Relaxed structures from a DFT study of cyclo[CCHCHCHCH] adsorbed on Al-terminated Al3Ti(110)

They can include metastable forms and reference structures, such as a clean host or a free molecule. Learned potentials proposed many of the starting structures, and made any amorphous part.

A slab (Al66C5H4Ti18), relaxed in rev-vdW-DF2 with the first 48 atoms held:
93
Lattice="10.842 0 0 -2.7105 12.9145 0 0 0 25" pbc="T T F"
Al 1.355 2.152 6
Al 4.066 2.152 6
Al 6.776 2.152 6
Al 9.487 2.152 6
Al -1.355 6.457 6
Al 1.355 6.457 6
Al 4.066 6.457 6
Al 6.776 6.457 6
Al -1.355 10.762 6
Al 1.355 10.762 6
Al 4.066 10.762 6
Al 6.776 10.762 6
Al 0 0 7.355
Ti 2.711 0 7.355
Al 5.421 0 7.355
Ti 8.132 0 7.355
Ti 0 4.305 7.355
Al 2.71 4.305 7.355
Ti 5.421 4.305 7.355
Al 8.132 4.305 7.355
Al 0 8.61 7.355
Ti 2.711 8.61 7.355
Al 5.421 8.61 7.355
Ti 8.131 8.61 7.355
Al 1.355 2.152 8.71
Al 4.066 2.152 8.71
Al 6.776 2.152 8.71
Al 9.487 2.152 8.71
Al -1.355 6.457 8.71
Al 1.355 6.457 8.71
Al 4.066 6.457 8.71
Al 6.776 6.457 8.71
Al -1.355 10.762 8.71
Al 1.355 10.762 8.71
Al 4.066 10.762 8.71
Al 6.776 10.762 8.71
Ti 0 0 10.066
Al 2.711 0 10.066
Ti 5.421 0 10.066
Al 8.132 0 10.066
Al 0 4.305 10.066
Ti 2.71 4.305 10.066
Al 5.421 4.305 10.066
Ti 8.132 4.305 10.066
Ti 0 8.61 10.066
Al 2.711 8.61 10.066
Ti 5.421 8.61 10.066
Al 8.131 8.61 10.066
Al 1.361 2.148 11.382
Al 9.495 2.146 11.411
Al 4.069 2.153 11.402
Al 6.777 2.151 11.411
Al -1.353 6.461 11.405
Al 1.358 6.459 11.403
Al 4.066 6.454 11.406
Al 6.781 6.45 11.405
Al 1.336 10.768 11.441
Al 4.061 10.77 11.386
Al 6.779 10.763 11.398
Al -1.346 10.776 11.471
Ti 2.721 0.003 12.832
Ti 8.136 0.007 12.769
Ti 0.002 4.321 12.781
Ti 5.427 4.304 12.781
Ti 2.729 8.601 12.755
Ti 8.122 8.598 12.761
Al 0.008 8.639 12.898
Al 5.426 8.585 12.941
Al 2.718 4.329 12.955
Al 8.135 4.309 12.97
Al 2.719 12.912 12.985
Al 8.133 12.891 12.967
Al 1.341 2.197 14.001
Al 4.079 2.174 14.047
Al 4.121 10.758 14.023
Al 6.734 10.755 14.044
Al 6.784 2.16 14.069
Al 9.489 2.158 14.064
Al -1.358 6.477 14.058
Al 1.362 6.48 14.057
Al 4.069 6.467 14.063
Al 6.78 6.462 14.06
Al 1.488 10.726 14.138
Al -1.501 10.624 14.189
C -0.216 11.281 15.523
H 1.825 0.452 15.956
C -0.163 12.575 16.137
H 0.931 9.432 16.18
C 0.88 10.525 16.157
C 1.508 11.373 17.112
C 0.873 12.618 17.09
H 3.839 0.56 17.713
H 2.321 11.077 17.774

A slab (Al66C5H4Ti18), relaxed in rev-vdW-DF2 with the first 48 atoms held:
93
Lattice="10.842 0 0 -2.7105 12.9145 0 0 0 25" pbc="T T F"
Al 1.355 2.152 6
Al 4.066 2.152 6
Al 6.776 2.152 6
Al 9.487 2.152 6
Al -1.355 6.457 6
Al 1.355 6.457 6
Al 4.066 6.457 6
Al 6.776 6.457 6
Al -1.355 10.762 6
Al 1.355 10.762 6
Al 4.066 10.762 6
Al 6.776 10.762 6
Al 0 0 7.355
Ti 2.711 0 7.355
Al 5.421 0 7.355
Ti 8.132 0 7.355
Ti 0 4.305 7.355
Al 2.71 4.305 7.355
Ti 5.421 4.305 7.355
Al 8.132 4.305 7.355
Al 0 8.61 7.355
Ti 2.711 8.61 7.355
Al 5.421 8.61 7.355
Ti 8.131 8.61 7.355
Al 1.355 2.152 8.71
Al 4.066 2.152 8.71
Al 6.776 2.152 8.71
Al 9.487 2.152 8.71
Al -1.355 6.457 8.71
Al 1.355 6.457 8.71
Al 4.066 6.457 8.71
Al 6.776 6.457 8.71
Al -1.355 10.762 8.71
Al 1.355 10.762 8.71
Al 4.066 10.762 8.71
Al 6.776 10.762 8.71
Ti 0 0 10.066
Al 2.711 0 10.066
Ti 5.421 0 10.066
Al 8.132 0 10.066
Al 0 4.305 10.066
Ti 2.71 4.305 10.066
Al 5.421 4.305 10.066
Ti 8.132 4.305 10.066
Ti 0 8.61 10.066
Al 2.711 8.61 10.066
Ti 5.421 8.61 10.066
Al 8.131 8.61 10.066
Al 1.352 2.17 11.398
Al 4.059 2.159 11.401
Al 6.776 2.158 11.402
Al 9.487 2.162 11.409
Al 1.377 6.435 11.388
Al 4.081 6.447 11.403
Al -1.349 6.473 11.413
Al 6.783 6.456 11.413
Al -1.348 10.773 11.372
Al 6.778 10.767 11.406
Al 4.042 10.746 11.472
Al 1.352 10.747 11.573
Ti 2.731 8.534 12.722
Ti 2.694 0.023 12.775
Al 5.444 0.011 12.83
Ti 8.145 0.017 12.763
Ti -0.002 4.321 12.79
Ti 5.423 4.291 12.796
Ti 8.138 8.627 12.79
Al 10.832 0.035 12.925
Al -0.008 8.594 12.9
Al 2.708 4.313 12.955
Al 8.128 4.3 12.976
Al 5.418 8.641 13.01
Al 1.336 2.168 14.046
Al 1.341 6.47 14.046
Al -1.356 10.79 13.984
Al 4.057 2.13 14.056
Al 6.784 2.133 14.051
Al 9.482 2.157 14.065
Al 9.47 6.449 14.068
Al 4.071 6.46 14.055
Al 6.776 6.456 14.067
Al 6.809 10.796 14.059
Al 4.162 10.845 14.177
Al 1.053 11.822 14.913
H 1.698 9.032 15.663
C 2.88 10.947 15.707
C 1.818 10.039 16.062
H 5.908 0.15 16.408
C 2.603 12.153 16.455
C 0.928 10.669 16.973
C 1.412 11.983 17.213
H 0.019 10.235 17.385
H 0.947 12.731 17.852

A slab (Al66C5H4Ti18), relaxed in rev-vdW-DF2 with the first 48 atoms held:
93
Lattice="10.842 0 0 -2.7105 12.9145 0 0 0 25" pbc="T T F"
Al 1.355 2.152 6
Al 4.066 2.152 6
Al 6.776 2.152 6
Al 9.487 2.152 6
Al -1.355 6.457 6
Al 1.355 6.457 6
Al 4.066 6.457 6
Al 6.776 6.457 6
Al -1.355 10.762 6
Al 1.355 10.762 6
Al 4.066 10.762 6
Al 6.776 10.762 6
Al 0 0 7.355
Ti 2.711 0 7.355
Al 5.421 0 7.355
Ti 8.132 0 7.355
Ti 0 4.305 7.355
Al 2.71 4.305 7.355
Ti 5.421 4.305 7.355
Al 8.132 4.305 7.355
Al 0 8.61 7.355
Ti 2.711 8.61 7.355
Al 5.421 8.61 7.355
Ti 8.131 8.61 7.355
Al 1.355 2.152 8.71
Al 4.066 2.152 8.71
Al 6.776 2.152 8.71
Al 9.487 2.152 8.71
Al -1.355 6.457 8.71
Al 1.355 6.457 8.71
Al 4.066 6.457 8.71
Al 6.776 6.457 8.71
Al -1.355 10.762 8.71
Al 1.355 10.762 8.71
Al 4.066 10.762 8.71
Al 6.776 10.762 8.71
Ti 0 0 10.066
Al 2.711 0 10.066
Ti 5.421 0 10.066
Al 8.132 0 10.066
Al 0 4.305 10.066
Ti 2.71 4.305 10.066
Al 5.421 4.305 10.066
Ti 8.132 4.305 10.066
Ti 0 8.61 10.066
Al 2.711 8.61 10.066
Ti 5.421 8.61 10.066
Al 8.131 8.61 10.066
Al 1.358 2.159 11.412
Al 4.063 2.152 11.402
Al 6.779 2.152 11.398
Al 9.483 2.16 11.41
Al 4.072 6.434 11.443
Al 6.769 6.433 11.444
Al 1.357 6.456 11.378
Al 9.484 6.456 11.378
Al -1.358 10.768 11.408
Al 1.356 10.769 11.407
Al 4.068 10.762 11.408
Al 6.776 10.761 11.407
Ti 2.706 0.001 12.783
Ti -0.001 4.313 12.77
Ti 2.702 8.613 12.774
Ti 8.139 8.611 12.772
Ti 5.425 12.911 12.78
Al 2.699 4.317 12.903
Ti 5.42 4.312 12.903
Al 8.141 4.321 12.906
Al -0.001 8.647 12.932
Al 5.421 8.563 12.983
Al 2.711 12.902 12.958
Al 8.13 12.907 12.975
Al 4.047 2.133 14.045
Al 6.795 2.133 14.042
Al -1.32 6.485 14.006
Al 1.32 6.483 14.006
Al 1.352 2.159 14.065
Al 9.489 2.156 14.062
Al 3.993 6.533 14.143
Al 6.848 6.537 14.148
Al 4.07 10.748 14.06
Al 6.776 10.747 14.058
Al -1.362 10.757 14.066
Al 1.357 10.758 14.066
C 5.417 5.014 15.093
H 3.279 4.942 15.795
H 7.554 4.944 15.798
C 4.273 5.373 15.945
C 6.56 5.377 15.946
C 4.724 5.851 17.215
C 6.106 5.853 17.216
H 4.078 6.128 18.046
H 6.751 6.132 18.047

A slab (Al66C5H4Ti18), relaxed in rev-vdW-DF2 with the first 48 atoms held:
93
Lattice="10.842 0 0 -2.7105 12.9145 0 0 0 25" pbc="T T F"
Al 1.355 2.152 6
Al 4.066 2.152 6
Al 6.776 2.152 6
Al 9.487 2.152 6
Al -1.355 6.457 6
Al 1.355 6.457 6
Al 4.066 6.457 6
Al 6.776 6.457 6
Al -1.355 10.762 6
Al 1.355 10.762 6
Al 4.066 10.762 6
Al 6.776 10.762 6
Al 0 0 7.355
Ti 2.711 0 7.355
Al 5.421 0 7.355
Ti 8.132 0 7.355
Ti 0 4.305 7.355
Al 2.71 4.305 7.355
Ti 5.421 4.305 7.355
Al 8.132 4.305 7.355
Al 0 8.61 7.355
Ti 2.711 8.61 7.355
Al 5.421 8.61 7.355
Ti 8.131 8.61 7.355
Al 1.355 2.152 8.71
Al 4.066 2.152 8.71
Al 6.776 2.152 8.71
Al 9.487 2.152 8.71
Al -1.355 6.457 8.71
Al 1.355 6.457 8.71
Al 4.066 6.457 8.71
Al 6.776 6.457 8.71
Al -1.355 10.762 8.71
Al 1.355 10.762 8.71
Al 4.066 10.762 8.71
Al 6.776 10.762 8.71
Ti 0 0 10.066
Al 2.711 0 10.066
Ti 5.421 0 10.066
Al 8.132 0 10.066
Al 0 4.305 10.066
Ti 2.71 4.305 10.066
Al 5.421 4.305 10.066
Ti 8.132 4.305 10.066
Ti 0 8.61 10.066
Al 2.711 8.61 10.066
Ti 5.421 8.61 10.066
Al 8.131 8.61 10.066
Al 1.364 2.141 11.356
Al 6.778 2.158 11.391
Al 9.494 2.152 11.394
Al -1.347 6.468 11.41
Al 1.36 6.461 11.409
Al 4.07 6.451 11.411
Al 6.784 6.458 11.413
Al 1.339 10.768 11.378
Al 4.051 10.77 11.39
Al 6.767 10.753 11.397
Al 4.057 2.146 11.461
Al -1.348 10.774 11.46
Ti 8.126 0.005 12.754
Ti 0.024 4.289 12.792
Ti 5.452 4.292 12.807
Ti 2.713 8.632 12.79
Ti 8.137 8.628 12.807
Ti -0.026 12.905 12.821
Al 8.081 12.859 12.818
Al 5.438 0.055 12.86
Al 2.745 4.233 13.04
Al 8.163 4.324 12.965
Al 5.423 8.596 12.971
Al 0.011 8.673 13.001
Al 1.332 2.074 13.938
Al 9.508 2.133 14.035
Al 6.862 2.169 14.04
Al 4.094 10.787 14.03
Al 1.442 10.861 14.009
Al -1.33 6.459 14.061
Al 1.374 6.463 14.053
Al 4.073 6.454 14.062
Al 6.793 6.46 14.069
Al 6.735 10.777 14.059
Al 4.207 2.122 14.209
Al -1.454 10.728 14.181
C -0.168 11.982 15.095
C 2.317 0.553 15.202
H 1.325 0.751 15.684
C 3.473 1.109 16.006
C 0.918 11.711 16.067
H 1.152 10.725 16.481
C 1.459 12.897 16.549
H 3.315 1.989 16.643
H 5.002 0.046 17.251

A slab (Al66C5H4Ti18), relaxed in rev-vdW-DF2 with the first 48 atoms held:
93
Lattice="10.842 0 0 -2.7105 12.9145 0 0 0 25" pbc="T T F"
Al 1.355 2.152 6
Al 4.066 2.152 6
Al 6.776 2.152 6
Al 9.487 2.152 6
Al -1.355 6.457 6
Al 1.355 6.457 6
Al 4.066 6.457 6
Al 6.776 6.457 6
Al -1.355 10.762 6
Al 1.355 10.762 6
Al 4.066 10.762 6
Al 6.776 10.762 6
Al 0 0 7.355
Ti 2.711 0 7.355
Al 5.421 0 7.355
Ti 8.132 0 7.355
Ti 0 4.305 7.355
Al 2.71 4.305 7.355
Ti 5.421 4.305 7.355
Al 8.132 4.305 7.355
Al 0 8.61 7.355
Ti 2.711 8.61 7.355
Al 5.421 8.61 7.355
Ti 8.131 8.61 7.355
Al 1.355 2.152 8.71
Al 4.066 2.152 8.71
Al 6.776 2.152 8.71
Al 9.487 2.152 8.71
Al -1.355 6.457 8.71
Al 1.355 6.457 8.71
Al 4.066 6.457 8.71
Al 6.776 6.457 8.71
Al -1.355 10.762 8.71
Al 1.355 10.762 8.71
Al 4.066 10.762 8.71
Al 6.776 10.762 8.71
Ti 0 0 10.066
Al 2.711 0 10.066
Ti 5.421 0 10.066
Al 8.132 0 10.066
Al 0 4.305 10.066
Ti 2.71 4.305 10.066
Al 5.421 4.305 10.066
Ti 8.132 4.305 10.066
Ti 0 8.61 10.066
Al 2.711 8.61 10.066
Ti 5.421 8.61 10.066
Al 8.131 8.61 10.066
Al 1.358 2.151 11.401
Al 4.065 2.153 11.411
Al 6.783 2.16 11.411
Al 9.492 2.157 11.383
Al 1.336 6.45 11.442
Al 4.06 6.449 11.385
Al 6.778 6.457 11.398
Al -1.352 10.757 11.406
Al 1.358 10.761 11.402
Al 4.065 10.766 11.406
Al 6.78 10.767 11.405
Al -1.347 6.443 11.47
Ti 0.008 4.302 12.835
Ti 5.424 4.298 12.769
Ti 2.728 8.617 12.754
Ti 8.121 8.62 12.762
Ti 0.005 12.901 12.786
Ti 5.421 12.91 12.775
Al 0.009 8.579 12.901
Al 5.425 8.632 12.94
Al 2.717 4.307 12.986
Al 8.13 4.326 12.962
Al -2.705 12.89 12.954
Al 2.713 12.908 12.97
Al 1.368 2.128 14.047
Al 9.472 2.109 13.999
Al 4.12 6.462 14.023
Al 6.733 6.461 14.044
Al 4.071 2.14 14.069
Al 6.775 2.148 14.062
Al 1.488 6.491 14.139
Al -1.356 10.739 14.063
Al 1.363 10.741 14.054
Al 4.065 10.754 14.06
Al 6.777 10.753 14.061
Al 9.34 6.594 14.187
C -0.226 5.92 15.519
H 9.913 3.844 15.943
C -0.19 4.621 16.124
C 0.882 6.655 16.159
H 0.94 7.747 16.198
C 0.847 4.555 17.075
C 1.499 5.79 17.106
H 1.09 3.69 17.691
H 2.316 6.069 17.77
